Relaxed surfaces of TaNaN2 (I-42d)

Miller indices refer to the conventional cell with roughly a = 5.4 Å, c = 8.2 Å. A slab's termination, or an adsorbate's site, needn't be the most stable one. Unless it was free, the lattice is the bulk crystal's, which may come from another functional.

A (102) slab (56 N, 28 Na and 28 Ta atoms), relaxed in r2SCAN:
112
Lattice="5.3326 0 0 0 27.6271 0 0 0 27.8746" pbc="T T F"
N 3.276 2.913 8.07
Na 2.385 11.796 8.64
N 1.451 14.157 8.639
Na 2.452 8.215 8.692
N 0.948 10.032 8.719
Ta 2.821 15.29 8.722
N 2.037 17.086 8.817
Ta 2.871 18.759 8.843
Ta 2.271 1.735 9.043
N 1.332 5.996 8.955
Ta 2.578 4.544 9.108
Na 2.567 22.37 9.242
N 1.62 20.076 9.294
N 1.024 24.247 9.388
Na 2.827 25.616 9.411
N 1.519 3.156 9.963
N 4.468 7.94 10.248
Ta 5.318 9.753 10.248
N 4.169 18.696 10.187
Na 0.033 13.165 10.282
N 3.276 0.803 10.405
N 3.889 4.932 10.398
Ta 5.32 6.255 10.369
N 3.651 15.016 10.398
Na 0.196 16.59 10.384
N 3.948 11.174 10.482
N 4.621 21.792 10.507
Ta 0.147 20.118 10.587
Ta 0.105 23.609 10.838
Na 4.883 2.854 11.011
Na 5.201 26.869 11.1
N 4.007 24.886 11.267
N 1.318 9.791 11.702
Ta 2.662 11.152 11.911
N 1.824 12.922 12.013
N 0.812 6.05 12.129
Na 2.67 7.732 12.061
Ta 2.714 14.609 12.078
Na 2.742 18.044 12.246
Ta 2.592 0.648 12.316
Na 2.465 4.227 12.325
N 0.913 19.788 12.329
N 1.39 23.46 12.332
Na 2.761 21.482 12.446
N 1.4 15.991 12.452
N 1.712 26.617 12.548
Ta 2.657 24.871 12.62
N 1.348 2.052 12.73
N 4.047 14.588 13.48
N 4.032 0.691 13.589
Na 5.329 9.059 13.579
N 3.568 10.748 13.58
Na 0.028 12.453 13.61
Ta 5.302 5.631 13.811
Ta 0.059 15.937 13.845
N 4.475 3.852 13.937
N 4.522 17.666 13.937
Ta 0.059 19.395 14.029
Ta 5.302 2.074 14.064
N 4.032 7.013 14.286
Na 0.028 22.879 14.264
N 3.568 24.584 14.295
Na 5.329 26.273 14.296
N 4.047 20.744 14.394
N 1.348 5.653 15.144
N 1.712 8.715 15.326
Ta 2.657 10.461 15.255
Na 2.761 13.85 15.428
N 1.4 19.341 15.422
Na 2.465 3.477 15.549
N 1.39 11.872 15.542
N 0.913 15.544 15.546
Ta 2.592 7.057 15.559
Na 2.742 17.287 15.628
N 0.812 1.655 15.746
Ta 2.714 20.723 15.797
Na 2.67 27.6 15.814
N 1.824 22.41 15.862
Ta 2.662 24.18 15.963
N 1.318 25.541 16.172
N 4.007 10.446 16.607
Na 5.201 8.463 16.775
Na 4.883 4.851 16.864
Ta 0.105 11.723 17.037
Ta 0.147 15.214 17.287
N 4.621 13.539 17.368
N 3.948 24.158 17.392
Ta 5.32 1.45 17.506
N 3.889 2.772 17.476
N 3.276 6.902 17.469
Na 0.196 18.742 17.49
N 3.651 20.316 17.476
Na 0.033 22.167 17.592
Ta 5.318 25.579 17.626
N 4.468 27.392 17.627
N 4.169 16.636 17.687
N 1.519 4.549 17.912
Na 2.827 9.716 18.464
N 1.024 11.085 18.486
Na 2.567 12.962 18.633
N 1.62 15.255 18.581
Ta 2.578 3.161 18.767
Ta 2.271 5.97 18.831
N 1.332 1.709 18.92
Ta 2.871 16.573 19.032
N 2.037 18.246 19.058
Ta 2.821 20.042 19.153
N 1.451 21.174 19.236
Na 2.385 23.535 19.235
N 0.948 25.3 19.156
Na 2.452 27.117 19.183
N 3.276 4.792 19.805
